Relaxed structures: Pm-3n Nb3Ge(100) on Pna21 MgSiN2(010)

1 cell of Nb3Ge(100) on 1 of MgSiN2(010), with [001] along [001]; the film is strained by +2.5% and −3.1% in the plane and +0.4% along its normal. The learned potential PET-MAD placed the film on the substrate, for up to three pairs of terminations. DFT then relaxed up to 6 Å on each side of the interface, with the rest of the substrate held and the rest of the film rigid, and the same atoms of each slab alone.

The interface (5 Ge, 12 Mg, 24 N, 15 Nb and 12 Si atoms), relaxed in r2SCAN+rVV10:
68
Lattice="4.9739 0 0 0 5.2609 0 0 0 44.8" pbc="T T F"
N 2.893 2.103 7.081
Mg 4.916 2.171 7.238
N 0.722 0.272 7.477
Si 2.347 0.647 7.574
N 3.202 4.99 8.705
Mg 2.475 3.116 8.815
Si 4.932 4.886 8.877
N 0.377 3.203 9.058
N 0.383 0.575 10.297
Mg 2.491 0.452 10.539
Si 4.906 2.266 10.475
N 3.179 2.385 10.668
N 0.697 2.888 11.902
Si 2.422 3 12.097
Mg 4.971 4.82 12.08
N 2.87 4.688 12.29
N 2.87 2.057 13.51
Si 2.422 0.37 13.702
Mg 4.971 2.189 13.719
N 0.694 0.257 13.895
N 3.18 5.004 15.127
Mg 2.485 3.072 15.303
Si 4.909 4.891 15.32
N 0.383 3.204 15.512
N 0.383 0.573 16.732
Mg 2.485 0.441 16.942
Si 4.909 2.261 16.925
N 3.18 2.373 17.117
N 0.694 2.888 18.35
Si 2.422 3 18.542
Mg 4.971 4.82 18.525
N 2.87 4.688 18.735
N 2.87 2.057 19.955
Mg 4.965 2.177 20.139
Si 2.425 0.369 20.16
N 0.695 0.258 20.339
N 3.18 5.012 21.599
Mg 2.485 3.067 21.745
Si 4.914 4.883 21.76
N 0.38 3.19 21.897
N 0.411 0.553 23.18
Si 4.931 2.243 23.294
Mg 2.513 0.404 23.503
N 3.221 2.358 23.548
N 0.775 2.976 24.629
Si 2.507 2.977 25.005
Mg 0.035 4.86 25.052
N 2.927 4.637 25.378
Nb 0.368 2.148 26.485
Nb 2.821 0.754 27.074
Nb 2.889 3.446 27.612
Ge 0.373 4.934 27.786
Nb 0.386 2.345 28.936
Nb 1.627 4.929 30.219
Nb 4.12 4.935 30.217
Ge 2.868 2.3 30.255
Nb 0.384 2.355 31.486
Nb 2.871 1.026 32.793
Nb 2.874 3.643 32.794
Ge 0.383 4.961 32.792
Nb 0.384 2.332 34.079
Ge 2.87 2.33 35.3
Nb 1.634 4.962 35.355
Nb 4.108 4.962 35.353
Nb 0.387 2.335 36.788
Nb 2.87 1.059 37.791
Nb 2.87 3.613 37.788
Ge 0.386 4.964 37.801

The strained slab of Pm-3n Nb3Ge(100) alone (5 Ge and 15 Nb atoms), relaxed in r2SCAN+rVV10:
20
Lattice="4.9739 0 0 0 5.2609 0 0 0 25.6" pbc="T T F"
Nb 0.42 2.177 7.135
Ge 0.421 4.81 8.275
Nb 2.908 0.899 8.414
Nb 2.909 3.46 8.413
Nb 0.423 2.181 9.543
Ge 2.909 2.181 10.944
Nb 1.672 4.811 10.878
Nb 4.147 4.812 10.877
Nb 0.422 2.181 12.2
Nb 2.909 0.874 13.47
Nb 2.912 3.491 13.47
Ge 0.422 4.809 13.468
Nb 0.422 2.18 14.755
Ge 2.908 2.178 15.976
Nb 1.672 4.809 16.032
Nb 4.146 4.81 16.029
Nb 0.425 2.183 17.465
Nb 2.909 0.907 18.467
Nb 2.908 3.461 18.464
Ge 0.424 4.812 18.477

The interface (5 Ge, 12 Mg, 24 N, 15 Nb and 12 Si atoms), relaxed in r2SCAN+rVV10:
68
Lattice="4.9739 0 0 0 5.2609 0 0 0 44.8" pbc="T T F"
N 0.668 2.891 7.138
Mg 4.923 4.757 7.293
Si 2.206 3.144 7.618
N 2.91 4.677 7.56
N 2.884 2.048 8.742
Si 2.416 0.367 8.927
Mg 4.939 2.175 8.91
N 0.69 0.256 9.113
N 3.176 5.019 10.366
Si 4.907 4.893 10.546
Mg 2.484 3.079 10.565
N 0.373 3.203 10.739
N 0.381 0.576 11.959
Mg 2.485 0.441 12.173
Si 4.909 2.261 12.156
N 3.18 2.373 12.348
N 0.694 2.888 13.581
Si 2.422 3 13.773
Mg 4.971 4.82 13.757
N 2.87 4.688 13.966
N 2.87 2.057 15.186
Si 2.422 0.37 15.379
Mg 4.971 2.189 15.396
N 0.694 0.257 15.571
N 3.18 5.004 16.804
Mg 2.485 3.072 16.979
Si 4.909 4.891 16.996
N 0.383 3.204 17.189
N 0.383 0.573 18.409
Mg 2.485 0.441 18.618
Si 4.909 2.261 18.601
N 3.18 2.373 18.794
N 0.694 2.888 20.026
Si 2.423 2.999 20.218
Mg 0.002 4.82 20.211
N 2.868 4.687 20.418
N 2.871 2.054 21.624
Si 2.43 0.371 21.834
Mg 4.962 2.182 21.835
N 0.702 0.263 22.038
N 3.191 5.001 23.256
Mg 2.472 3.067 23.412
Si 4.916 4.884 23.452
N 0.384 3.194 23.611
N 0.39 0.536 24.922
Mg 2.562 0.376 25.125
Si 4.93 2.306 25.091
N 3.158 2.313 25.16
Nb 0.356 4.466 26.711
Nb 2.878 2.919 27.005
Ge 0.388 1.82 28.134
Nb 2.859 0.366 28.278
Nb 0.378 4.45 29.25
Nb 1.616 1.82 30.656
Nb 4.106 1.837 30.653
Ge 2.862 4.464 30.739
Nb 0.373 4.539 31.906
Nb 2.867 0.552 33.234
Ge 0.376 1.87 33.231
Nb 2.864 3.196 33.233
Nb 0.377 4.502 34.519
Ge 2.863 4.499 35.739
Nb 1.627 1.87 35.795
Nb 4.101 1.871 35.792
Nb 0.38 4.505 37.228
Nb 2.863 0.522 38.227
Ge 0.379 1.873 38.24
Nb 2.863 3.228 38.23

The interface (5 Ge, 12 Mg, 24 N, 15 Nb and 12 Si atoms), relaxed in r2SCAN+rVV10:
68
Lattice="4.9739 0 0 0 5.2609 0 0 0 44.8" pbc="T T F"
N 0.668 2.891 6.626
Mg 4.923 4.757 6.781
N 2.91 4.677 7.047
Si 2.206 3.144 7.106
N 2.884 2.048 8.23
Si 2.416 0.367 8.415
Mg 4.939 2.175 8.398
N 0.69 0.256 8.601
N 3.176 5.019 9.854
Si 4.907 4.893 10.033
Mg 2.484 3.079 10.053
N 0.373 3.203 10.227
N 0.381 0.576 11.446
Si 4.909 2.261 11.644
Mg 2.485 0.441 11.661
N 3.18 2.373 11.836
N 0.694 2.888 13.069
Mg 4.971 4.82 13.244
Si 2.422 3 13.261
N 2.87 4.688 13.454
N 2.87 2.057 14.674
Si 2.422 0.37 14.866
Mg 4.971 2.189 14.883
N 0.694 0.257 15.059
N 3.18 5.004 16.291
Mg 2.485 3.072 16.467
Si 4.909 4.891 16.484
N 0.383 3.204 16.676
N 0.383 0.573 17.896
Mg 2.485 0.441 18.106
Si 4.909 2.261 18.089
N 3.18 2.373 18.281
N 0.694 2.888 19.514
Si 2.42 3.001 19.715
Mg 4.958 4.809 19.665
N 2.871 4.686 19.912
N 2.852 2.062 21.142
Si 2.398 0.369 21.321
Mg 4.96 2.187 21.308
N 0.666 0.252 21.447
N 3.144 5.02 22.774
Si 4.886 4.925 22.886
Mg 2.469 3.066 22.971
N 0.351 3.243 23.082
N 0.441 0.641 24.191
Si 4.914 2.251 24.439
Mg 2.471 0.413 24.668
N 3.17 2.429 24.9
Nb 1.615 2.783 26.682
Nb 4.107 2.849 26.8
Ge 0.362 0.091 26.895
Nb 2.846 0.114 27.902
Nb 0.377 1.426 29.318
Ge 2.866 2.756 29.326
Nb 0.398 4.091 29.352
Nb 2.87 0.132 30.55
Ge 0.381 0.131 31.879
Nb 1.619 2.763 31.876
Nb 4.115 2.755 31.879
Nb 2.868 0.128 33.191
Ge 2.864 2.758 34.392
Nb 0.379 1.446 34.464
Nb 0.378 4.077 34.466
Nb 2.866 0.13 35.809
Ge 0.376 0.133 37.022
Nb 1.667 2.765 36.962
Nb 4.062 2.764 36.968
Nb 2.862 0.133 38.233

The strained slab of Pm-3n Nb3Ge(100) alone (5 Ge and 15 Nb atoms), relaxed in r2SCAN+rVV10:
20
Lattice="4.9739 0 0 0 5.2609 0 0 0 25.6" pbc="T T F"
Ge 0.319 0.151 7.07
Nb 1.616 2.782 7.123
Nb 3.996 2.78 7.12
Nb 2.806 0.151 8.097
Nb 0.319 1.449 9.556
Ge 2.806 2.781 9.614
Nb 0.319 4.113 9.556
Nb 2.806 0.15 10.805
Ge 0.319 0.152 12.12
Nb 1.557 2.784 12.117
Nb 4.053 2.776 12.119
Nb 2.806 0.149 13.432
Ge 2.803 2.78 14.633
Nb 0.318 1.467 14.705
Nb 0.316 4.098 14.706
Nb 2.804 0.151 16.049
Nb 1.606 2.786 17.203
Nb 4.001 2.786 17.208
Ge 0.315 0.154 17.262
Nb 2.801 0.154 18.473
